Relaxed structures: Sr2PdGa3

One point defect at a time was put into Sr2PdGa3: Ga-on-Pd antisite; Pd interstitial; H interstitial. The perfect cell has 24 atoms. Its lattice was held, and the atoms relaxed.

A neutral Ga-on-Pd antisite in Sr2PdGa3 (P-6m2), 24-atom cell, relaxed in r2SCAN (VASP):
{"group": "P-6m2", "cell": {"a": 8.658, "c": 9.356}, "sites": [["Ga", "1c", "1/3", "2/3", 0], ["Ga", "1d", "1/3", "2/3", 0.5], ["Ga", "1e", "2/3", "1/3", 0], ["Ga", "1f", "2/3", "1/3", 0.5], ["Ga", "3j", 0.3306, 0.1653, 0], ["Ga", "3k", 0.1665, 0.3331, 0.5], ["Ga", "3k", 0.3333, 0.1667, 0.5], ["Pd", "3j", 0.1689, 0.3377, 0], ["Sr", "2g", 0, 0, 0.2372], ["Sr", "6n", 0.0015, 0.5007, 0.2426]]}

A neutral Ga-on-Pd antisite in Sr2PdGa3 (P-6m2), 24-atom cell, relaxed in PBEsol (VASP):
{"group": "P-6m2", "cell": {"a": 8.661, "c": 9.019}, "sites": [["Ga", "1a", 0, 0, 0], ["Ga", "1b", 0, 0, 0.5], ["Ga", "1e", "2/3", "1/3", 0], ["Ga", "1f", "2/3", "1/3", 0.5], ["Ga", "3j", 0.1676, 0.3352, 0], ["Ga", "3k", 0.0009, 0.5005, 0.5], ["Ga", "3k", 0.1667, 0.3335, 0.5], ["Pd", "3j", 0.502, 0.0039, 0], ["Sr", "2h", "1/3", "2/3", 0.2366], ["Sr", "6n", 0.3357, 0.1679, 0.2421]]}

A neutral Pd interstitial in Sr2PdGa3 (P-6m2), 24-atom cell, relaxed in r2SCAN (VASP):
25
Lattice="8.6578 0 0 -4.3289 7.4979 0 0 0 9.3555" pbc="T T T"
Ga 0.099 4.981 0.192
Ga 4.19 4.981 0.192
Sr 0.044 0.076 2.201
Sr 4.245 0.076 2.201
Sr 2.145 3.113 2.198
Sr 6.473 3.723 2.234
Pd 2.145 5.729 2.441
Ga 0.063 4.99 4.432
Ga 4.226 4.99 4.432
Ga -2.184 6.195 4.573
Ga 6.473 1.318 4.694
Ga -0.013 2.492 4.679
Ga 4.302 2.492 4.679
Ga 2.145 1.173 4.76
Ga 2.145 6.312 4.871
Sr 2.145 3.757 7.026
Sr -0.013 7.445 6.993
Sr 4.302 7.445 6.993
Sr -2.184 3.836 7.065
Ga 2.145 1.136 9.067
Pd 2.145 6.344 9.15
Ga 6.473 1.301 9.181
Pd 0.004 2.471 9.265
Pd 4.286 2.471 9.265
Pd -2.184 6.14 9.337

A neutral Pd interstitial in Sr2PdGa3 (P-6m2), 24-atom cell, relaxed in PBEsol (VASP):
25
Lattice="8.6608 0 0 -4.3304 7.5005 0 0 0 9.0185" pbc="T T T"
Pd -2.185 6.146 0.057
Ga 0.132 4.984 0.296
Ga 4.158 4.984 0.296
Sr -0.006 0.113 2.107
Sr 4.296 0.113 2.107
Sr 2.145 3.032 2.147
Sr 6.476 3.683 2.14
Pd 2.145 5.65 2.302
Ga 0.091 4.993 4.16
Ga 4.199 4.993 4.16
Ga -2.185 6.202 4.307
Ga 6.476 1.323 4.566
Ga -0.018 2.508 4.574
Ga 4.308 2.508 4.574
Ga 2.145 1.16 4.689
Ga 2.145 6.317 4.738
Sr -0.028 7.408 6.746
Sr 4.319 7.408 6.746
Sr 2.145 3.78 6.806
Sr -2.185 3.906 6.832
Ga 2.145 1.132 8.685
Pd 2.145 6.377 8.743
Ga 6.476 1.327 8.768
Pd 0.008 2.485 8.9
Pd 4.283 2.485 8.9

A neutral H interstitial in Sr2PdGa3 (P-6m2), 24-atom cell, relaxed in r2SCAN (VASP):
{"group": "P3m1", "cell": {"a": 8.658, "c": 9.356}, "sites": [["Ga", "1a", 0, 0, 0.0073], ["Ga", "1a", 0, 0, 0.5066], ["Ga", "1b", "1/3", "2/3", 0.5009], ["Ga", "3d", 0.0007, 0.5003, 0.5001], ["Ga", "3d", 0.0039, 0.502, 0.0036], ["Ga", "3d", 0.3332, 0.1666, 0.5055], ["H", "1a", 0, 0, 0.193], ["Pd", "1b", "1/3", "2/3", 0.0032], ["Pd", "3d", 0.3426, 0.1713, 0.9943], ["Sr", "1c", "2/3", "1/3", 0.2429], ["Sr", "1c", "2/3", "1/3", 0.7576], ["Sr", "3d", 0.1633, 0.3266, 0.2453], ["Sr", "3d", 0.1663, 0.3326, 0.7611]]}

A neutral H interstitial in Sr2PdGa3 (P-6m2), 24-atom cell, relaxed in PBEsol (VASP):
{"group": "P3m1", "cell": {"a": 8.661, "c": 9.019}, "sites": [["Ga", "1a", 0, 0, 0.0097], ["Ga", "1a", 0, 0, 0.5041], ["Ga", "1b", "1/3", "2/3", 0.4994], ["Ga", "3d", 0.0003, 0.5001, 0.4989], ["Ga", "3d", 0.003, 0.5015, 0.0023], ["Ga", "3d", 0.3338, 0.1669, 0.506], ["H", "1a", 0, 0, 0.2071], ["Pd", "1b", "1/3", "2/3", 0.0024], ["Pd", "3d", 0.3407, 0.1703, 0.9944], ["Sr", "1c", "2/3", "1/3", 0.2401], ["Sr", "1c", "2/3", "1/3", 0.7587], ["Sr", "3d", 0.163, 0.3259, 0.2431], ["Sr", "3d", 0.1658, 0.3316, 0.7619]]}
